Relaxed point defects in MgSiO3 (Pbca)

Each is one defect in a periodic cell, named by the atoms that it adds and removes. Nearby atoms may have rearranged, and its site needn't be the most stable one. Unless it was free, the lattice is the bulk crystal's, which may come from another functional.

F in place of one O atom (FMg32O95Si32, charge -1), loosely relaxed in r2SCAN:
160
Lattice="-5.1742 0 8.8111 5.1742 0 8.8111 0 18.238 0" pbc="T T T"
Mg 0.717 2.274 1.34
O 0.186 12.464 1.402
Si 0.272 14.077 1.386
O 0.548 17.281 1.701
O 0.831 5.549 1.962
O -0.852 14.649 2.449
O -0.523 8.179 2.689
O -0.192 3.335 2.942
O 1.573 1.14 2.973
Si -0.278 4.946 3.022
Si 1.06 8.639 2.973
O 1.046 10.267 2.996
Mg -0.689 11.382 3.042
Si 1.559 17.756 2.955
O 0.994 17 4.24
Mg -1.865 6.842 4.322
O 1.632 7.905 4.262
Mg -0.731 15.998 4.293
O -1.003 1.058 4.432
Mg 0.674 2.179 4.426
O -0.206 5.704 4.416
O 0.23 12.563 4.375
O -2.364 14.795 4.422
Mg 1.859 11.365 4.512
O 2.215 3.416 4.619
O -1.598 10.367 4.559
F -0.291 3.235 5.677
Si -1.538 0.444 5.798
O -2.778 5.771 5.803
Mg 0.712 6.848 5.765
O -1.023 7.987 5.804
Si -1.027 9.602 5.835
Si 0.271 13.285 5.793
O 0.185 14.894 5.801
Mg -3.285 15.98 5.758
Mg 1.898 15.983 5.761
O -1.558 17.055 5.822
Si -2.857 4.144 5.896
O 2.455 5.81 5.859
O -3.111 0.937 6.101
O 2.054 0.943 6.123
Si 2.144 4.194 6.065
O 0.559 10.085 6.113
O -3.44 12.716 6.348
O 1.735 12.711 6.351
O -0.853 12.714 6.857
O -0.516 0.914 7.036
O 3.421 3.583 6.979
O -1.904 3.719 7.144
O -2.025 10.089 7.1
O 3.145 10.09 7.101
Si -0.047 4.089 7.201
O -0.18 5.752 7.326
Si -4.104 0.497 7.377
Si 1.054 0.462 7.373
Mg -1.885 6.787 7.437
O -3.603 7.99 7.394
O 1.564 7.991 7.411
Si -3.609 9.607 7.372
Si 1.559 9.607 7.379
Si -2.318 13.284 7.415
Si 2.86 13.287 7.412
O -2.41 14.894 7.407
O 2.774 14.897 7.396
Mg -0.697 15.98 7.445
O -4.13 17.105 7.404
O 1.042 17.073 7.389
Mg 3.298 6.866 7.455
O 1.648 1.162 8.674
O -3.529 1.251 8.654
Mg 3.318 2.288 8.708
Mg -1.841 2.387 8.685
O -0.05 3.341 8.652
O -4.186 10.361 8.653
O 0.989 10.371 8.654
Mg -0.731 11.362 8.697
Mg 4.446 11.365 8.7
O 2.403 5.712 8.816
Mg 0.701 6.792 8.844
O -2.36 12.56 8.831
O 2.819 12.569 8.832
O -4.945 14.796 8.778
O 0.225 14.795 8.778
O 5 3.462 8.857
O -2.807 5.758 8.854
Mg -4.439 6.89 8.916
O -0.962 7.884 8.944
Mg -3.316 16.003 8.911
Mg 1.858 15.998 8.912
O 3.579 16.996 8.946
O 4.214 7.921 8.953
O -1.606 17.014 8.953
Mg 0.697 2.261 10.132
O 4.153 1.142 10.197
O -1.038 1.171 10.201
O 2.407 3.351 10.236
Si -2.868 4.999 10.241
Si 2.316 4.964 10.213
Si -1.527 8.629 10.231
Si 3.642 8.647 10.248
O -1.543 10.258 10.209
O 3.631 10.274 10.221
Mg -3.276 11.376 10.169
Mg 1.897 11.384 10.169
O 0.181 12.464 10.212
Si 0.269 14.076 10.197
Si -1.042 17.793 10.225
Si 4.135 17.763 10.226
O -2.744 3.387 10.271
O -3.117 8.178 10.519
O 2.068 8.18 10.536
O 0.537 17.293 10.51
O 0.826 5.529 10.718
O 1.734 14.649 10.75
O -3.439 14.651 10.756
O 3.413 5.525 11.31
O -1.755 5.556 11.329
O -0.853 14.649 11.26
O -0.525 8.176 11.494
O -2.032 17.286 11.491
O 3.116 17.274 11.468
O 1.538 1.153 11.8
O -0.195 3.374 11.82
Si -0.267 4.988 11.829
Si 1.055 8.642 11.783
O 1.04 10.27 11.804
Mg -0.69 11.38 11.849
O -2.404 12.464 11.804
O 2.77 12.465 11.803
Si -2.315 14.076 11.818
Si 2.856 14.077 11.815
Si 1.543 17.771 11.767
Mg 3.268 2.269 11.868
Mg -1.932 2.353 11.956
O 1.625 7.915 13.078
Mg -0.734 16.011 13.094
O 0.984 17.007 13.051
O -0.178 5.723 13.228
Mg -1.863 6.83 13.16
O 0.229 12.57 13.183
O -2.357 14.8 13.235
Mg 0.73 2.289 13.335
O 2.405 3.401 13.283
Mg 1.857 11.366 13.321
O -0.976 1.25 13.368
O -1.597 10.369 13.37
Mg 0.711 6.859 14.584
O -1.012 7.997 14.63
Si -1.023 9.613 14.65
Si 0.27 13.29 14.601
O 0.179 14.902 14.614
O -1.542 17.108 14.616
Si -1.533 0.499 14.656
O 0.563 10.096 14.923
O 0.785 3.594 15.126
O -0.851 12.713 15.665
O -0.519 0.955 15.908
Si -0.278 4.172 16.244
O -0.161 5.788 16.229
Mg -0.688 15.988 16.252

F in place of one O atom (FMg32O95Si32, atomic moments summing to 0.5 μB), relaxed in r2SCAN:
160
Lattice="-5.1742 0 8.8111 5.1742 0 8.8111 0 18.238 0" pbc="T T T"
Mg 0.705 2.262 1.356
O 0.17 12.451 1.408
Si 0.258 14.062 1.384
O 0.559 17.278 1.692
O 0.866 5.526 1.952
O -0.859 14.643 2.454
O -0.547 8.16 2.714
O 1.567 1.133 2.987
O -0.168 3.344 2.997
Si -0.261 4.957 3.016
Si 1.043 8.627 2.98
O 1.054 10.249 3.017
Si 1.56 17.748 2.959
Mg -0.679 11.356 3.092
O 0.983 16.999 4.239
Mg -1.843 6.889 4.309
O 1.605 7.858 4.251
Mg -0.737 15.996 4.286
O 2.372 3.44 4.375
O -0.225 5.679 4.435
O 0.267 12.533 4.386
O -2.379 14.818 4.416
O -0.973 1.232 4.548
Mg 0.742 2.245 4.504
Mg 1.933 11.376 4.489
O -1.617 10.359 4.623
Mg 1.893 15.965 5.745
Si -1.551 0.488 5.831
Si -2.846 4.166 5.793
Si 2.327 4.16 5.795
O -2.761 5.779 5.811
O 2.416 5.77 5.812
Mg 0.699 6.859 5.774
O -1.045 8 5.845
Si 0.26 13.28 5.792
O 0.179 14.894 5.783
Mg -3.295 15.989 5.756
O -1.558 17.103 5.804
Si -1.164 9.615 5.959
O -3.139 0.959 6.102
O 2.035 0.962 6.1
O 0.86 3.588 6.348
O -3.479 12.73 6.332
O 1.703 12.708 6.397
O 0.159 10.24 6.701
O -0.904 12.746 6.824
O -1.726 3.592 6.859
O 3.447 3.575 6.856
O -0.552 0.962 7.097
Si 1.688 9.607 7.089
O -2.211 10.079 7.154
O 3.356 10.08 7.261
Si -4.139 0.489 7.369
Si 1.036 0.488 7.366
Si -0.259 4.167 7.412
O -0.172 5.78 7.4
Mg 3.293 6.863 7.446
O -3.672 7.941 7.423
O 1.58 7.998 7.383
Si -3.738 9.561 7.423
Si -2.36 13.3 7.398
Si 2.85 13.294 7.422
O -2.435 14.911 7.398
O 2.76 14.906 7.396
Mg -0.704 15.973 7.43
O -4.149 17.104 7.394
O 1.026 17.103 7.385
Mg -1.9 6.848 7.459
Mg -0.773 11.304 8.518
O 1.614 1.232 8.649
O -3.559 1.235 8.651
Mg -1.846 2.249 8.699
Mg 3.326 2.247 8.7
O -4.272 10.296 8.724
F 1.312 10.25 8.691
Mg 4.411 11.331 8.716
O 0.234 14.786 8.741
O -0.215 3.443 8.83
O 4.962 3.436 8.828
O -2.805 5.664 8.789
O 2.37 5.674 8.776
O -2.384 12.543 8.799
O 2.815 12.564 8.84
O -4.968 14.79 8.778
Mg -4.461 6.823 8.927
Mg 0.757 6.891 8.896
Mg -3.333 15.993 8.913
Mg 1.846 16.001 8.901
O -0.962 7.886 8.95
O 4.197 7.856 8.99
O -1.608 17 8.951
O 3.564 17.009 8.952
O -1.507 10.254 10.146
Mg -3.284 11.369 10.147
O 0.204 12.405 10.096
Si 0.273 14.03 10.14
O -1.021 1.133 10.211
O 4.152 1.137 10.215
Mg 0.705 2.266 10.163
O -2.754 3.337 10.22
O 2.42 3.344 10.211
Si -2.842 4.949 10.21
Si 2.33 4.958 10.198
Si -1.54 8.63 10.233
Si -1.027 17.748 10.23
Si 4.144 17.753 10.234
Si 3.628 8.63 10.257
O 3.622 10.254 10.278
Mg 1.967 11.434 10.258
O -3.119 8.17 10.528
O 2.036 8.161 10.519
O 0.562 17.274 10.501
O -3.447 14.641 10.739
O 1.728 14.602 10.732
O 0.867 5.531 10.754
O -0.851 14.599 11.203
O -1.719 5.529 11.267
O 3.453 5.53 11.262
O -0.543 8.174 11.503
O -2.025 17.271 11.499
O 3.144 17.278 11.499
O 1.564 1.14 11.793
Mg 3.292 2.266 11.848
O -0.167 3.342 11.802
Si -0.253 4.956 11.818
Si 1.043 8.639 11.784
O 1.052 10.267 11.79
Mg -0.672 11.381 11.801
O -2.394 12.446 11.767
O 2.782 12.46 11.847
Si -2.312 14.059 11.784
Si 2.849 14.075 11.822
Si 1.557 17.756 11.768
Mg -1.88 2.262 11.85
Mg -1.849 6.867 13.117
O 1.615 7.896 13.069
O 0.222 12.586 13.148
Mg -0.738 16.005 13.092
O 0.974 17.015 13.05
O 2.375 3.444 13.186
O -0.212 5.675 13.238
O -2.348 14.783 13.205
Mg 0.743 2.248 13.313
O -0.971 1.234 13.36
O -1.533 10.38 13.352
Mg 1.832 11.355 13.37
Si -1.552 0.488 14.641
Mg 0.694 6.854 14.576
O -1.03 7.986 14.612
Si 0.24 13.304 14.573
O 0.164 14.917 14.6
O -1.563 17.104 14.612
Si -1.028 9.616 14.657
O 0.562 10.066 14.912
O 0.863 3.584 15.155
O -0.882 12.734 15.632
O -0.552 0.959 15.907
Si -0.263 4.153 16.218
O -0.182 5.763 16.206
Mg -0.701 15.978 16.25

F in place of one O atom (FMg32O95Si32, charge +1), loosely relaxed in r2SCAN:
160
Lattice="-5.1742 0 8.8111 5.1742 0 8.8111 0 18.238 0" pbc="T T T"
Mg 0.704 2.248 1.365
O 0.149 12.469 1.401
Si 0.242 14.082 1.391
O 0.563 17.281 1.7
O 0.894 5.528 1.958
O -0.879 14.649 2.457
O -0.597 8.171 2.693
O 1.57 1.135 3.004
O -0.137 3.339 3.013
Si -0.229 4.95 3.023
Si 0.979 8.671 2.951
O 0.997 10.285 2.967
Mg -0.726 11.401 3.039
Si 1.554 17.744 2.974
O 1.549 7.949 4.246
O 2.435 3.526 4.286
Mg -1.857 6.864 4.281
Mg -0.747 15.985 4.295
O 0.968 17.006 4.253
O -0.217 5.665 4.446
O 0.192 12.562 4.378
O -2.386 14.795 4.431
Mg 0.823 2.287 4.535
O -1.637 10.335 4.547
Mg 1.832 11.382 4.502
O -0.936 1.276 4.593
Si 3.127 4.505 5.324
O 2.464 5.905 5.731
Mg 0.704 6.851 5.748
Si -1.547 0.495 5.841
Si -2.817 4.161 5.795
O -2.786 5.778 5.79
O -1.05 7.978 5.81
Si -1.045 9.607 5.833
Si 0.243 13.286 5.795
O 0.158 14.898 5.808
Mg -3.298 15.974 5.764
Mg 1.875 15.971 5.763
O -1.563 17.113 5.807
O -3.148 0.967 6.097
O 2.016 0.992 6.1
O 0.542 10.078 6.098
O -3.464 12.709 6.349
O 1.711 12.709 6.343
F 0.793 3.519 6.404
O 3.616 3.714 6.662
O -1.68 3.599 6.839
O -0.876 12.71 6.861
O -0.567 0.964 7.131
O -2.032 10.085 7.108
O 3.137 10.076 7.101
Si -4.15 0.489 7.369
Si 1.027 0.486 7.37
O -0.148 5.78 7.389
Mg -1.882 6.869 7.438
O -3.61 8.005 7.418
O 1.557 7.99 7.387
Si -3.62 9.634 7.382
Si 1.543 9.617 7.364
Si -2.342 13.288 7.41
Si 2.829 13.287 7.41
O -2.429 14.9 7.393
O 2.746 14.9 7.397
Mg -0.709 15.966 7.442
O -4.16 17.108 7.393
O 1.023 17.106 7.393
Si -0.272 4.184 7.456
Mg 3.263 6.849 7.48
O -3.571 1.24 8.648
O 1.618 1.24 8.644
Mg -1.83 2.199 8.686
Mg 3.333 2.211 8.739
O -2.827 5.667 8.742
O 0.959 10.345 8.653
O -4.214 10.362 8.663
Mg -0.748 11.383 8.694
Mg 4.421 11.388 8.707
O -2.385 12.568 8.83
O 2.779 12.564 8.828
O -4.974 14.804 8.784
O 0.209 14.789 8.778
O -0.204 3.457 8.861
O 4.904 3.451 8.859
O 2.299 5.688 8.854
Mg 0.743 6.935 8.904
Mg -3.337 15.984 8.909
Mg 1.843 15.982 8.912
Mg -4.43 6.919 8.954
O -0.996 7.873 8.974
O 4.169 7.884 8.967
O -1.619 16.986 8.958
O 3.555 17.012 8.963
O -1.016 1.107 10.196
O 4.155 1.127 10.238
Mg 0.726 2.212 10.167
O -2.754 3.326 10.177
O 2.413 3.335 10.241
Si -2.851 4.935 10.155
Si -1.59 8.642 10.234
Si 3.578 8.643 10.237
O -1.577 10.256 10.213
O 3.579 10.26 10.21
Mg -3.304 11.41 10.167
Mg 1.866 11.392 10.164
O 0.155 12.458 10.219
Si 0.246 14.073 10.199
Si -1.029 17.72 10.238
Si 4.146 17.738 10.249
Si 2.326 4.947 10.267
O -3.177 8.161 10.512
O 1.988 8.154 10.514
O 0.563 17.263 10.506
O 1.71 14.649 10.757
O -3.466 14.651 10.757
O 0.916 5.51 10.993
O -1.678 5.515 11.168
O 3.49 5.528 11.27
O -0.877 14.65 11.259
O -0.617 8.14 11.531
O -2.028 17.279 11.514
O 3.154 17.26 11.519
O 1.59 1.109 11.797
Mg -1.874 2.176 11.801
O -0.174 3.235 11.759
Si -0.318 4.821 11.784
Si 0.991 8.613 11.787
O 0.998 10.229 11.83
O -2.43 12.465 11.806
O 2.733 12.46 11.807
Si -2.341 14.079 11.819
Si 2.829 14.075 11.822
Si 1.564 17.722 11.776
Mg 3.32 2.253 11.873
Mg -0.716 11.396 11.854
Mg -1.869 7.123 13.037
O 1.518 7.779 13.043
Mg -0.75 15.989 13.114
O 0.965 17.003 13.062
O 2.347 3.437 13.188
O 0.196 12.56 13.193
O -2.381 14.8 13.238
Mg 0.789 2.149 13.329
Mg 1.836 11.38 13.325
O -0.981 1.243 13.375
O -0.606 5.27 13.375
O -1.629 10.342 13.359
O -0.99 8.001 14.604
Si 0.243 13.287 14.61
O 0.157 14.9 14.623
O -1.577 17.115 14.629
Si -1.569 0.496 14.655
Mg 0.721 6.909 14.679
Si -1.028 9.633 14.652
O 0.56 10.091 14.919
O 0.96 3.587 15.263
O -0.877 12.708 15.674
O -0.567 0.98 15.919
O -0.15 5.81 16.24
Si -0.182 4.188 16.269
Mg -0.714 15.976 16.258

F in place of one O atom (FMg32O95Si32, charge +1), loosely relaxed in HSE06:
160
Lattice="-5.1742 0 8.8111 5.1742 0 8.8111 0 18.238 0" pbc="T T T"
Mg 0.696 2.267 1.352
F 0.233 12.573 1.391
Si 0.287 14.243 1.408
O 0.548 17.268 1.705
O 0.859 5.533 1.954
O -0.862 14.616 2.457
O -0.522 8.192 2.692
O 1.554 1.131 2.988
O -0.178 3.35 2.999
Si -0.266 4.959 3.011
Si 1.058 8.652 2.97
O 1.028 10.287 2.975
Si 1.555 17.752 2.963
Mg -0.754 11.271 3.173
O 0.983 16.99 4.236
Mg -1.87 6.846 4.321
O 1.618 7.916 4.26
Mg -0.743 16.02 4.328
O 2.362 3.435 4.384
O -0.224 5.688 4.422
O 0.223 12.535 4.389
O -2.35 14.794 4.433
Mg 0.732 2.247 4.5
Mg 1.872 11.376 4.511
O -0.971 1.222 4.555
O -1.663 10.316 4.617
Si -1.545 0.486 5.841
Si -2.859 4.154 5.806
Si 2.316 4.157 5.798
O -2.776 5.765 5.822
O 2.4 5.768 5.808
Mg 0.69 6.847 5.764
O -1.048 7.959 5.842
Si 0.26 13.274 5.805
O 0.181 14.882 5.802
Mg -3.287 15.984 5.754
Mg 1.891 15.974 5.756
O -1.557 17.101 5.824
Si -1.065 9.571 5.887
O -3.126 0.957 6.114
O 2.044 0.95 6.11
O 0.516 10.054 6.138
O 0.853 3.587 6.348
O -3.456 12.716 6.355
O 1.718 12.708 6.377
O -1.735 3.585 6.862
O 3.439 3.593 6.86
O -0.869 12.708 6.864
O -0.538 0.95 7.094
O -2.057 10.059 7.144
O 3.125 10.055 7.08
Si -4.136 0.495 7.363
Si 1.044 0.482 7.369
Si -0.27 4.151 7.41
O -0.184 5.761 7.403
O -3.637 7.985 7.428
O 1.55 7.97 7.406
Si -3.644 9.599 7.4
Si 1.535 9.583 7.378
Si -2.331 13.282 7.416
Si 2.86 13.287 7.417
O -2.405 14.892 7.408
O 2.775 14.892 7.413
Mg -0.683 15.974 7.449
O -4.144 17.109 7.38
O 1.04 17.098 7.388
Mg -1.9 6.839 7.465
Mg 3.277 6.847 7.453
Mg 4.305 11.172 8.504
O -3.563 1.224 8.653
O 1.617 1.222 8.653
Mg -1.858 2.25 8.713
Mg 3.315 2.254 8.711
O -4.231 10.394 8.661
O 1.005 10.359 8.658
Mg -0.71 11.379 8.693
O -0.223 3.432 8.825
O 4.947 3.438 8.827
O -2.819 5.681 8.797
O 2.371 5.685 8.798
O 2.877 12.543 8.832
O -2.385 12.554 8.833
O -4.93 14.822 8.771
O 0.243 14.799 8.79
Mg -4.46 6.844 8.912
Mg 0.722 6.837 8.906
Mg 1.851 16.016 8.908
Mg -3.289 16.055 8.854
O -0.964 7.881 8.962
O 4.205 7.917 8.957
O -1.585 17.018 8.953
O 3.574 16.998 8.969
O -1.028 1.14 10.222
O 4.147 1.137 10.218
Mg 0.7 2.264 10.162
O -2.768 3.348 10.218
O 2.41 3.349 10.218
Si -2.855 4.957 10.21
Si 2.325 4.958 10.21
Si -1.518 8.632 10.244
O -1.517 10.256 10.208
O 3.659 10.281 10.225
Mg -3.215 11.314 10.158
Mg 1.904 11.387 10.177
O 0.191 12.464 10.204
Si 0.277 14.073 10.2
Si -1.026 17.761 10.242
Si 4.139 17.76 10.244
Si 3.645 8.647 10.252
O -3.108 8.199 10.531
O 2.07 8.194 10.538
O 0.556 17.286 10.52
O 0.86 5.53 10.758
O 1.737 14.621 10.774
O -3.43 14.652 10.783
O -1.728 5.53 11.265
O 3.446 5.53 11.27
O -0.851 14.636 11.256
O -0.52 8.175 11.5
O -2.037 17.279 11.492
O 3.142 17.282 11.504
O 1.561 1.138 11.802
O -0.179 3.348 11.803
Si -0.265 4.957 11.815
Si 1.057 8.642 11.791
O 1.046 10.265 11.819
Mg -0.679 11.38 11.848
O 2.796 12.445 11.825
O -2.417 12.458 11.785
Si -2.292 14.065 11.831
Si 2.842 14.056 11.843
Si 1.557 17.759 11.779
Mg -1.89 2.265 11.856
Mg 3.285 2.267 11.863
Mg -1.869 6.844 13.112
O 1.615 7.89 13.073
Mg -0.731 16.011 13.108
O 0.984 17.004 13.054
O 2.362 3.439 13.199
O -0.226 5.677 13.23
O 0.228 12.57 13.183
O -2.345 14.782 13.243
Mg 0.728 2.254 13.306
O -0.974 1.226 13.361
O -1.606 10.351 13.354
Mg 1.824 11.354 13.354
Si -1.549 0.486 14.643
Mg 0.689 6.842 14.571
O -1.037 7.968 14.609
Si -1.045 9.579 14.623
Si 0.262 13.293 14.6
O 0.178 14.899 14.621
O -1.557 17.101 14.618
O 0.523 10.069 14.951
O 0.851 3.589 15.166
O -0.87 12.705 15.64
O -0.545 0.951 15.9
Si -0.273 4.158 16.223
O -0.188 5.769 16.214
Mg -0.708 16.008 16.237

F in place of one O atom (FMg32O95Si32, charge -1), loosely relaxed in HSE06:
160
Lattice="-5.1742 0 8.8111 5.1742 0 8.8111 0 18.238 0" pbc="T T T"
Mg 0.756 2.15 1.364
F 0.1 12.2 1.428
Si -0.846 17.468 1.496
Si 0.02 15.231 1.589
O 0.872 5.509 1.957
O -0.882 14.285 2.549
O -0.568 8.161 2.693
O -0.149 3.323 2.996
Si -0.257 4.927 3.009
Si 1.016 8.634 2.977
O 1.01 10.247 3.017
O 1.682 1.172 3.068
Mg -0.75 11.376 3.076
O 0.996 17.003 4.091
O 1.6 7.873 4.245
Mg -1.865 6.849 4.299
Mg -0.788 16.04 4.255
O 2.388 3.488 4.369
O -0.228 5.669 4.417
O 0.179 12.498 4.438
Mg 0.788 2.25 4.504
Mg 1.833 11.4 4.489
O -2.406 14.769 4.461
O -0.911 1.234 4.571
O -1.66 10.309 4.569
Mg -3.304 15.995 5.74
Mg 1.878 15.995 5.703
Si -1.529 0.492 5.825
Si -2.834 4.148 5.802
Si 2.349 4.176 5.797
O -2.767 5.762 5.811
O 2.413 5.789 5.818
Mg 0.69 6.846 5.761
O -1.049 7.958 5.821
Si -1.063 9.577 5.844
Si 0.247 13.289 5.81
O 0.167 14.902 5.766
O -1.543 17.11 5.81
O -3.119 0.969 6.038
O 2.049 0.976 6.103
O 0.514 10.045 6.133
O 0.882 3.611 6.345
O -3.474 12.733 6.374
O 1.715 12.741 6.37
O 3.472 3.594 6.827
O -1.699 3.605 6.863
O -0.876 12.743 6.886
O -0.54 0.963 7.096
O -2.069 10.049 7.099
O 3.107 10.061 7.09
Si -4.108 0.526 7.321
O -4.106 17.148 7.32
O 1.038 17.112 7.336
Si 1.047 0.493 7.356
Si -0.235 4.169 7.411
O -0.173 5.78 7.405
O -3.642 7.964 7.401
O 1.549 7.971 7.416
Si -3.652 9.584 7.375
Si 1.524 9.59 7.385
Si -2.349 13.304 7.43
Si 2.836 13.307 7.442
O -2.402 14.914 7.408
O 2.763 14.914 7.411
Mg -0.666 15.968 7.423
Mg -1.896 6.845 7.458
Mg 3.28 6.831 7.458
O -3.5 1.333 8.537
O 1.621 1.223 8.642
O -4.233 10.34 8.641
Mg -1.798 2.263 8.699
O 0.943 10.343 8.658
Mg 4.392 11.35 8.706
Mg -0.762 11.378 8.707
Mg 3.422 2.028 8.809
O 4.95 3.365 8.838
O -0.18 3.455 8.828
O -2.811 5.676 8.794
O 2.359 5.652 8.785
O 2.777 12.545 8.838
O -2.399 12.56 8.832
O 0.265 14.809 8.781
O -4.953 14.97 8.821
Mg -3.241 16.108 8.839
Mg -4.453 6.847 8.924
Mg 0.734 6.856 8.927
Mg 1.86 16.065 8.896
O -1.505 17.03 8.945
O 3.546 17.105 8.913
O -0.985 7.886 8.973
O 4.18 7.862 8.975
O -0.977 1.151 10.202
Mg 0.741 2.257 10.161
O -2.739 3.336 10.213
O 2.458 3.302 10.216
Si -2.845 4.94 10.203
Si 2.342 4.91 10.192
Si -1.574 8.639 10.244
Si 3.593 8.615 10.247
O 3.556 10.227 10.216
O -1.589 10.26 10.223
Mg -3.322 11.405 10.161
Mg 1.847 11.373 10.18
O 0.139 12.467 10.205
Si 0.243 14.082 10.196
O -4.145 17.575 10.233
Si -0.94 17.768 10.232
O 4.255 0.951 10.327
O 2.008 8.144 10.53
O -3.157 8.17 10.524
O 0.64 17.295 10.479
O 0.887 5.501 10.764
O 1.69 14.595 10.819
O -3.539 14.879 10.829
O -1.708 5.517 11.247
O 3.464 5.498 11.245
O -0.929 14.652 11.196
O -0.582 8.152 11.506
O 3.134 17.235 11.579
O -1.851 17.327 11.561
Si -3.462 17.796 11.706
O 1.577 1.136 11.8
O -0.14 3.35 11.81
Si -0.25 4.954 11.817
Si 1.003 8.619 11.788
O 0.966 10.234 11.811
Mg -0.747 11.431 11.849
O -2.496 12.531 11.762
Si -2.419 14.157 11.774
Si 1.591 17.75 11.785
Mg 3.349 2.178 11.85
Mg -1.84 2.293 11.87
O 2.651 12.377 11.875
Si 2.782 13.985 11.887
O 0.947 17.021 13.048
Mg -1.86 6.864 13.107
O 1.593 7.87 13.06
Mg -0.751 16.016 13.083
O 2.408 3.427 13.198
O -0.226 5.683 13.229
O 0.172 12.551 13.226
O -2.357 14.806 13.231
Mg 0.785 2.238 13.305
O -0.94 1.276 13.388
O -1.642 10.369 13.369
Mg 1.777 11.308 13.353
Si -1.541 0.509 14.639
Mg 0.687 6.832 14.582
O -1.044 7.98 14.619
Si -1.067 9.601 14.638
Si 0.238 13.302 14.626
O 0.156 14.91 14.621
O -1.569 17.128 14.602
O 0.525 10.058 14.918
O 0.883 3.589 15.179
O -0.872 12.734 15.703
O -0.536 0.963 15.903
Si -0.262 4.118 16.246
O -0.178 5.737 16.245
Mg -0.71 16.041 16.242

F in place of one O atom (FMg32O95Si32, atomic moments summing to 0.6 μB), loosely relaxed in HSE06:
160
Lattice="-5.1742 0 8.8111 5.1742 0 8.8111 0 18.238 0" pbc="T T T"
Mg 0.697 2.268 1.349
Si 0.281 14.261 1.305
F 0.09 11.972 1.542
O 0.535 17.337 1.702
O 0.858 5.527 1.959
O -0.826 14.7 2.477
O -0.551 8.141 2.711
O 1.563 1.152 2.99
O -0.176 3.349 2.996
Si -0.27 4.956 3.014
Si 1.039 8.596 3
Si 1.549 17.771 2.957
O 1.047 10.204 3.08
Mg -0.734 11.265 3.15
O 0.986 17.012 4.235
Mg -1.861 6.858 4.32
O 1.61 7.83 4.266
Mg -0.718 15.987 4.292
O 2.366 3.441 4.385
O -0.234 5.668 4.433
O 0.209 12.521 4.418
O -2.352 14.792 4.424
O -0.96 1.232 4.537
Mg 0.738 2.252 4.495
Mg 1.87 11.392 4.504
O -1.656 10.31 4.611
Mg -3.274 15.98 5.742
Mg 1.896 15.971 5.741
Si -1.533 0.487 5.818
Si -2.851 4.157 5.799
Si 2.323 4.153 5.804
O -2.769 5.765 5.818
O 2.411 5.761 5.825
Mg 0.694 6.831 5.777
O -1.034 7.955 5.837
Si 0.27 13.272 5.819
O 0.189 14.883 5.807
O -1.545 17.105 5.795
Si -1.046 9.571 5.879
O -3.108 0.99 6.085
O 2.051 0.958 6.103
O 0.531 10.047 6.144
O -3.437 12.726 6.348
O 0.861 3.59 6.357
O 1.741 12.718 6.37
O -1.725 3.592 6.858
O 3.449 3.584 6.859
O -0.853 12.715 6.891
O -0.53 0.955 7.073
O -2.044 10.04 7.134
O 3.136 10.054 7.112
Si -4.119 0.523 7.333
O -4.109 17.149 7.326
Si 1.048 0.484 7.36
Si -0.264 4.158 7.414
O -0.178 5.766 7.411
O -3.626 7.955 7.399
O 1.556 7.969 7.417
Si -3.63 9.572 7.378
Si 1.544 9.587 7.393
Si -2.326 13.285 7.427
Si 2.878 13.286 7.426
O -2.391 14.896 7.411
O 2.787 14.896 7.412
Mg -0.674 15.974 7.439
O 1.047 17.102 7.379
Mg -1.892 6.84 7.466
Mg 3.278 6.841 7.458
O 1.61 1.242 8.639
O -3.559 1.253 8.629
Mg -1.853 2.26 8.706
Mg 3.314 2.261 8.705
O -4.212 10.305 8.657
O 0.975 10.344 8.668
Mg 4.375 11.226 8.688
Mg -0.732 11.369 8.715
O -0.224 3.44 8.829
O 4.951 3.444 8.828
O -2.817 5.674 8.798
O 2.358 5.67 8.792
O -2.394 12.533 8.829
O 2.839 12.528 8.828
O 0.244 14.81 8.797
O -4.936 15.089 8.766
Mg -4.45 6.85 8.911
Mg 0.729 6.858 8.925
Mg 1.868 16.005 8.9
Mg -3.268 16.1 8.853
O -1.565 17.055 8.928
O 3.535 17.078 8.936
O 4.188 7.848 8.983
O -0.978 7.873 8.983
O -1.027 1.16 10.214
O 4.137 1.169 10.215
Mg 0.701 2.267 10.16
O -2.767 3.349 10.218
O 2.407 3.347 10.216
Si -2.857 4.956 10.214
Si 2.319 4.954 10.208
O -1.549 10.246 10.23
O 3.543 10.184 10.236
Mg -3.273 11.318 10.172
Mg 1.889 11.378 10.182
O 0.184 12.469 10.214
Si 0.29 14.081 10.208
Si -1.024 17.781 10.232
Si 4.127 17.789 10.228
Si -1.549 8.624 10.261
Si 3.599 8.577 10.266
O 2.017 8.111 10.546
O -3.132 8.16 10.542
O 0.552 17.304 10.513
O -3.404 14.767 10.727
O 0.856 5.52 10.762
O 1.76 14.628 10.757
O -1.729 5.523 11.269
O 3.444 5.523 11.266
O -0.834 14.647 11.267
O -0.554 8.163 11.524
O -2.042 17.308 11.472
O 3.132 17.309 11.486
O 1.557 1.15 11.797
O -0.177 3.348 11.806
Si -0.266 4.954 11.82
Si 1.03 8.626 11.799
O 1.025 10.247 11.817
O -2.435 12.493 11.773
O 2.797 12.458 11.82
Si -2.326 14.109 11.782
Si 2.891 14.071 11.819
Si 1.553 17.769 11.771
Mg -1.888 2.271 11.851
Mg 3.289 2.269 11.853
Mg -0.701 11.397 11.859
O 0.982 17.013 13.045
Mg -1.855 6.846 13.127
O 1.608 7.883 13.079
Mg -0.72 15.986 13.093
O 2.367 3.444 13.192
O -0.222 5.673 13.237
O 0.225 12.56 13.198
O -2.359 14.804 13.214
O -0.969 1.239 13.348
Mg 0.738 2.254 13.302
Mg 1.839 11.368 13.33
O -1.608 10.366 13.383
Si -1.544 0.496 14.627
Mg 0.693 6.845 14.577
O -1.038 7.975 14.625
Si -1.04 9.593 14.65
Si 0.273 13.296 14.608
O 0.184 14.904 14.603
O -1.554 17.113 14.596
O 0.544 10.054 14.933
O 0.861 3.59 15.164
O -0.843 12.722 15.669
O -0.534 0.969 15.877
Si -0.264 4.157 16.221
O -0.183 5.766 16.209
Mg -0.71 16.071 16.208
